Relaxed point defects in MgZnSeS (P3m1)

Each is one defect in a periodic cell, named by the atoms that it adds and removes. Nearby atoms may have rearranged, and its site needn't be the most stable one. Unless it was free, the lattice is the bulk crystal's, which may come from another functional.

Os in place of one Zn atom (Mg12OsS12Se12Zn11, charge +4, atomic moments summing to 1.6 μB), loosely relaxed in HSE06:
48
Lattice="8.0343 0 -6.5249 -4.0172 6.9579 -6.5249 4.0172 6.9579 6.5249" pbc="T T T"
Se 4.008 7.119 -9.166
Se 5.933 10.379 -9.19
Se 6.036 3.449 -9.072
Se -0.043 6.94 -9.095
Mg 5.918 3.53 -6.529
Mg 0.005 6.927 -6.526
Mg 3.984 6.978 -6.312
Mg 6.024 10.431 -6.331
Mg 2.019 10.453 -6.349
S 3.992 2.31 -5.81
S -1.996 5.792 -5.762
S 1.997 5.77 -5.799
S 6.043 5.824 -5.844
S 0.009 9.247 -5.806
S 8.046 9.294 -5.793
S 5.995 12.779 -5.808
S 4.01 9.292 -5.745
S 8.039 2.333 -5.608
Zn 3.76 2.153 -3.564
Zn 6.041 6.097 -3.576
Zn -1.755 5.647 -3.501
Zn 2.037 5.732 -3.47
Zn 0.198 9.131 -3.519
Zn 8.043 9.3 -3.466
Zn 5.767 12.639 -3.528
Os 8.051 2.324 -3.381
Zn 3.976 9.278 -3.39
Se 6.158 3.408 -2.679
Se 0.047 6.93 -2.57
Se 4.006 6.931 -2.6
Se 8.033 6.986 -2.58
Se 6.032 10.442 -2.604
Se 1.975 10.457 -2.568
Se 2.019 3.462 -2.538
Mg 2.12 3.552 0.01
Mg 0.035 6.992 0.003
Mg 4.019 6.984 -0.012
Mg 7.995 6.957 -0.019
Mg 2.027 10.428 0.018
Mg 5.988 10.427 -0.019
Mg 0.012 13.799 0.008
S 6.008 5.812 0.721
S 2.017 5.817 0.756
S 4.015 9.274 0.763
Zn 5.991 5.767 3.044
Zn 2.016 6.076 3.027
Zn 4.039 9.279 3.077
Se 4.045 6.964 3.986

Os in place of one Zn atom (Mg12OsS12Se12Zn11, charge -4), relaxed in HSE06:
48
Lattice="8.0343 0 -6.5249 -4.0172 6.9579 -6.5249 4.0172 6.9579 6.5249" pbc="T T T"
Mg 4.153 7.094 -12.681
Os 4.655 9.028 -10.566
Se 6.004 3.647 -9.256
Se -0.042 6.958 -9.198
Se 3.848 7.053 -8.929
Se 5.894 10.528 -8.885
Mg 5.817 3.602 -6.73
Mg 0.054 6.958 -6.628
Mg 3.997 6.982 -6.442
Mg 6.104 10.42 -6.406
S 7.758 2.433 -6.223
S 0.228 9.29 -6.021
S -1.871 5.666 -5.933
S 3.949 2.323 -5.777
S 2.008 5.751 -5.724
S 6.01 5.839 -5.733
S 8.071 9.179 -5.712
S 4.087 9.279 -5.664
S 6.114 12.741 -5.673
Zn -2.176 6.824 -3.872
Zn -0.871 8.998 -3.908
Zn 4.119 2.406 -3.396
Zn 2.002 5.714 -3.353
Zn 6.139 5.664 -3.382
Zn 1.981 12.633 -3.397
Zn 3.952 9.261 -3.32
Zn 8.116 9.292 -3.346
Zn 6.056 12.774 -3.326
Zn -0.04 2.327 -3.233
Se 6.348 3.303 -2.849
Se 0.077 6.948 -2.554
Se 4.086 6.874 -2.556
Se 1.918 10.334 -2.603
Se 2.077 3.437 -2.467
Se 8.064 6.974 -2.513
Se 6.012 10.396 -2.536
Mg 6.245 3.44 -0.267
Mg 2.034 10.314 -0.05
Mg 0.032 6.873 -0.024
Mg 4.068 6.873 0.041
Mg 5.949 10.399 0.038
Mg 8.136 6.942 0.072
Mg 1.92 3.334 0.419
S 6.111 5.715 0.719
S 2.052 5.791 0.839
S 4.019 9.178 0.83
Zn 2.071 5.759 3.22
Se 4.075 6.936 4.044

Os in place of one Zn atom (Mg12OsS12Se12Zn11, charge -3, atomic moments summing to 0.8 μB), relaxed in HSE06:
48
Lattice="8.0343 0 -6.5249 -4.0172 6.9579 -6.5249 4.0172 6.9579 6.5249" pbc="T T T"
Os 4.562 9.028 -10.518
Zn 2.072 5.84 -9.881
Se 6.015 3.651 -9.234
Se -0.018 6.959 -9.195
Se 3.89 7.064 -8.898
Se 5.926 10.502 -8.882
Mg 5.83 3.598 -6.713
Mg 0.069 6.937 -6.63
Mg 4.022 6.992 -6.393
Mg 6.113 10.413 -6.383
Mg -3.888 7.044 -6.33
S 7.808 2.422 -6.164
S 0.194 9.267 -5.967
S -1.892 5.694 -5.924
S 3.968 2.317 -5.774
S 2.022 5.752 -5.729
S 6.028 5.826 -5.721
S 8.084 9.18 -5.701
S 4.082 9.294 -5.655
S 6.125 12.756 -5.7
Zn -2.204 6.795 -3.874
Zn -0.895 8.971 -3.878
Zn 4.112 2.397 -3.399
Zn 2.002 5.744 -3.361
Zn 6.121 5.686 -3.368
Zn 2.002 12.626 -3.391
Zn 3.964 9.291 -3.307
Zn 8.127 9.298 -3.335
Se 6.319 3.317 -2.805
Se 0.038 6.948 -2.572
Se 1.925 10.342 -2.583
Se 2.062 3.443 -2.493
Se 4.075 6.897 -2.549
Se 8.06 6.971 -2.509
Se 6.038 10.429 -2.544
Mg 6.216 3.444 -0.219
Mg 0.026 6.887 -0.027
Mg 4.052 6.869 0.049
Mg 2.038 10.322 -0.038
Mg 5.969 10.396 0.03
Mg 8.111 6.934 0.075
Mg 1.985 3.322 0.266
S 6.093 5.717 0.734
S 2.034 5.742 0.825
S 4.026 9.182 0.823
Zn 2.04 5.749 3.204
Zn 3.965 9.293 3.252
Se 4.061 6.931 4
